Relaxed structures from a DFT study of SiH4 adsorbed on Si(100)-(2×1), with one H on each dimer atom

They can include metastable forms and reference structures, such as a clean host or a free molecule. Learned potentials proposed many of the starting structures, and made any amorphous part.

A slab (H28Si57), relaxed in r2SCAN+rVV10 with the first 32 atoms held:
85
Lattice="10.8715 0 0 0 10.8715 0 0 0 27" pbc="T T F"
H 0.806 0.806 5.006
H 6.239 0.804 5
H 1.912 1.912 5.006
H 7.35 1.914 5
H 3.524 3.524 5.006
H 8.957 3.522 5
H 4.63 4.63 5.006
H 10.068 4.632 5
H 0.804 6.239 5
H 6.242 6.242 5.006
H 7.348 7.348 5.006
H 1.914 7.35 5
H 3.522 8.957 5
H 8.959 8.959 5.006
H 4.632 10.068 5
H 10.066 10.066 5.006
Si 0 0 5.928
Si 5.436 0 5.928
Si 2.718 2.718 5.928
Si 8.154 2.718 5.928
Si 0 5.436 5.928
Si 5.436 5.436 5.928
Si 2.718 8.154 5.928
Si 8.154 8.154 5.928
Si 4.077 1.359 7.287
Si 9.513 1.359 7.287
Si 1.359 4.077 7.287
Si 6.795 4.077 7.287
Si 4.077 6.795 7.287
Si 9.513 6.795 7.287
Si 1.359 9.513 7.287
Si 6.795 9.513 7.287
Si 8.131 0.023 8.644
Si 5.458 2.695 8.643
Si 10.849 2.742 8.643
Si 8.178 5.413 8.643
Si 2.694 5.459 8.644
Si 0.024 8.13 8.644
Si 5.413 8.177 8.643
Si 2.741 10.849 8.643
Si 1.36 1.36 9.917
Si 4.075 4.076 9.918
Si 6.796 6.795 9.917
Si 9.512 9.511 9.918
Si 6.795 1.359 10.083
Si 9.517 4.081 10.085
Si 1.358 6.793 10.087
Si 4.075 9.511 10.083
Si 0 0 11.23
Si 2.716 2.719 11.236
Si 5.436 5.436 11.23
Si 8.155 8.152 11.236
Si 8.156 2.721 11.479
Si 0.002 5.437 11.495
Si 2.716 8.152 11.486
Si 5.434 10.87 11.481
Si 9.59 1.286 12.718
Si 4 1.432 12.722
Si 1.437 3.999 12.736
Si 6.722 4.155 12.718
Si 4.155 6.717 12.724
Si 9.435 6.873 12.736
Si 6.867 9.436 12.722
Si 1.281 9.591 12.724
Si 2.212 0.505 13.944
Si 0.507 2.205 13.946
Si 4.94 3.216 13.936
Si 3.242 4.918 13.94
Si 7.641 5.943 13.946
Si 5.941 7.648 13.944
Si 10.354 8.678 13.94
Si 8.652 10.376 13.936
H 2.589 0.126 15.338
H 0.122 2.568 15.341
H 5.318 2.842 15.331
H 2.898 5.287 15.345
H 0.104 5.54 15.289
H 8.005 5.558 15.341
H 5.561 8.025 15.338
H 10.722 8.333 15.345
H 8.277 10.754 15.331
Si 0.326 5.758 16.741
H 1.363 6.798 16.936
H 0.773 4.488 17.361
H 9.927 6.201 17.365
